Relaxed surfaces of Ag2GaSe3 (Cc)

Miller indices refer to the conventional cell with roughly a = 7.3 Å, b = 12.7 Å, c = 7.1 Å, beta = 108.9°. A slab's termination, or an adsorbate's site, needn't be the most stable one. Unless it was free, the lattice is the bulk crystal's, which may come from another functional.

A (110) slab (8 Ag, 4 Ga and 12 Se atoms), relaxed in RPBE with the first 12 atoms held:
24
Lattice="7.2121 0 0 -1.1328 7.3665 0 0 0 25.8979" pbc="T T F"
Ga 2.523 0.799 10.361
Se 2.424 5.941 10.535
Ag 4.926 6.227 11.322
Se 6.079 3.83 11.513
Ag 1.342 4.284 12.286
Se 2.473 1.911 12.547
Ag 4.948 2.306 13.351
Se 4.897 7.299 13.771
Ag 1.32 0.432 14.443
Se 1.503 5.447 14.788
Ga 3.863 5.93 15.533
Se 5.109 3.756 15.699
Se -0.263 3.683 7.289
Ag -0.714 5.97 8.174
Se 3.66 2.088 8.599
Ag 1.941 4.168 8.616
Ga 5.96 2.718 9.283
Se 0.109 0.567 9.721
Ga 0.345 4.195 16.527
Se 1.09 1.898 16.766
Ag 3.721 1.887 16.932
Se 3.342 6.827 17.851
Ag -0.318 7.341 18.404
Se 1.402 5.457 18.617

A (110) slab (8 Ag, 4 Ga and 12 Se atoms), relaxed in RPBE with the first 16 atoms held:
24
Lattice="7.2121 0 0 -1.1328 7.3665 0 0 0 25.8979" pbc="T T F"
Se -0.263 3.683 6.039
Ag -0.714 5.97 6.924
Se 3.66 2.088 7.349
Ag 1.941 4.168 7.366
Ga 5.96 2.718 8.033
Se 0.109 0.567 8.471
Ga 2.523 0.799 9.111
Se 2.424 5.941 9.285
Ag 4.926 6.227 10.072
Se 6.079 3.83 10.263
Ag 1.342 4.284 11.036
Se 2.473 1.911 11.297
Ag 4.948 2.306 12.101
Se 4.897 7.299 12.521
Ag 1.32 0.432 13.193
Se 1.503 5.447 13.538
Ga 3.836 5.93 14.28
Se 5.248 3.886 14.644
Ga 0.449 4.264 15.383
Se 1.186 1.956 15.505
Ag 3.817 1.976 15.743
Se 3.387 6.883 16.602
Ag 0.913 0.071 17.176
Se 1.473 5.531 17.425

A (110) slab (8 Ag, 4 Ga and 12 Se atoms), relaxed in RPBE with the first 16 atoms held:
24
Lattice="7.2121 0 0 -1.1328 7.3665 0 0 0 25.8979" pbc="T T F"
Se 1.402 5.457 6.031
Ag -0.318 7.341 6.244
Se 3.342 6.827 6.797
Ag 3.721 1.887 7.716
Se 1.09 1.898 7.882
Ga 0.345 4.195 8.121
Se 5.109 3.756 8.949
Ga 3.863 5.93 9.115
Se 1.503 5.447 9.86
Ag 1.32 0.432 10.205
Se 4.897 7.299 10.877
Ag 4.948 2.306 11.297
Se 2.473 1.911 12.101
Ag 1.342 4.284 12.362
Se 6.079 3.83 13.135
Ag 4.926 6.227 13.326
Se 2.421 5.954 14.134
Ga 2.561 0.855 14.302
Se 0.132 0.588 14.915
Ga 5.995 2.731 15.371
Se 3.695 2.11 16.074
Ag 1.983 4.19 16.064
Ag -0.694 6.005 16.473
Se -0.241 3.719 17.36

A (110) slab with H added as an adsorbate (8 Ag, 4 Ga, 1 H and 12 Se atoms), relaxed in RPBE with the first 16 atoms held:
25
Lattice="7.2121 0 0 -1.1328 7.3665 0 0 0 25.8979" pbc="T T F"
Se -0.263 3.683 6.039
Ag -0.714 5.97 6.924
Se 3.66 2.088 7.349
Ag 1.941 4.168 7.366
Ga 5.96 2.718 8.033
Se 0.109 0.567 8.471
Ga 2.523 0.799 9.111
Se 2.424 5.941 9.285
Ag 4.926 6.227 10.072
Se 6.079 3.83 10.263
Ag 1.342 4.284 11.036
Se 2.473 1.911 11.297
Ag 4.948 2.306 12.101
Se 4.897 7.299 12.521
Ag 1.32 0.432 13.193
Se 1.503 5.447 13.538
Ga 3.839 6.003 14.345
Se 5.16 3.836 14.412
Ga 0.286 4.133 15.272
Se 1.372 1.944 15.441
Ag 4.002 1.892 15.711
Se 3.694 6.981 16.552
Ag 0.189 0.036 16.704
H 1.588 5.656 17.402
Se 0.186 5.154 17.534

A (110) slab with H added as an adsorbate (8 Ag, 4 Ga, 1 H and 12 Se atoms), relaxed in RPBE with the first 16 atoms held:
25
Lattice="7.2121 0 0 -1.1328 7.3665 0 0 0 25.8979" pbc="T T F"
Se 1.402 5.457 6.031
Ag -0.318 7.341 6.244
Se 3.342 6.827 6.797
Ag 3.721 1.887 7.716
Se 1.09 1.898 7.882
Ga 0.345 4.195 8.121
Se 5.109 3.756 8.949
Ga 3.863 5.93 9.115
Se 1.503 5.447 9.86
Ag 1.32 0.432 10.205
Se 4.897 7.299 10.877
Ag 4.948 2.306 11.297
Se 2.473 1.911 12.101
Ag 1.342 4.284 12.362
Se 6.079 3.83 13.135
Ag 4.926 6.227 13.326
Se 2.293 6.177 13.958
Ga 2.407 1.048 14.342
Se 0.155 0.474 15.155
Ga 6.017 2.556 15.249
Ag 3.154 4.326 15.433
Ag 0.586 5.536 15.887
Se 3.767 2.005 16.174
Se -0.373 3.701 17.395
H 5.54 4.377 17.638

A (110) slab (8 Ag, 4 Ga and 12 Se atoms), relaxed in RPBE with the first 16 atoms held:
24
Lattice="7.2121 0 0 -1.1328 7.3665 0 0 0 25.8979" pbc="T T F"
Se -0.263 3.683 6.039
Ag -0.714 5.97 6.924
Se 3.66 2.088 7.349
Ag 1.941 4.168 7.366
Ga 5.96 2.718 8.033
Se 0.109 0.567 8.471
Ga 2.523 0.799 9.111
Se 2.424 5.941 9.285
Ag 4.926 6.227 10.072
Se 6.079 3.83 10.263
Ag 1.342 4.284 11.036
Se 2.473 1.911 11.297
Ag 4.948 2.306 12.101
Se 4.897 7.299 12.521
Ag 1.32 0.432 13.193
Se 1.503 5.447 13.538
Ga 3.822 5.983 14.332
Se 5.165 3.856 14.486
Ga 0.322 4.235 15.388
Se 1.214 1.928 15.481
Ag 3.843 1.95 15.706
Se 3.639 7.054 16.532
Ag -0.955 7.234 16.757
Se 0.787 5.505 17.394
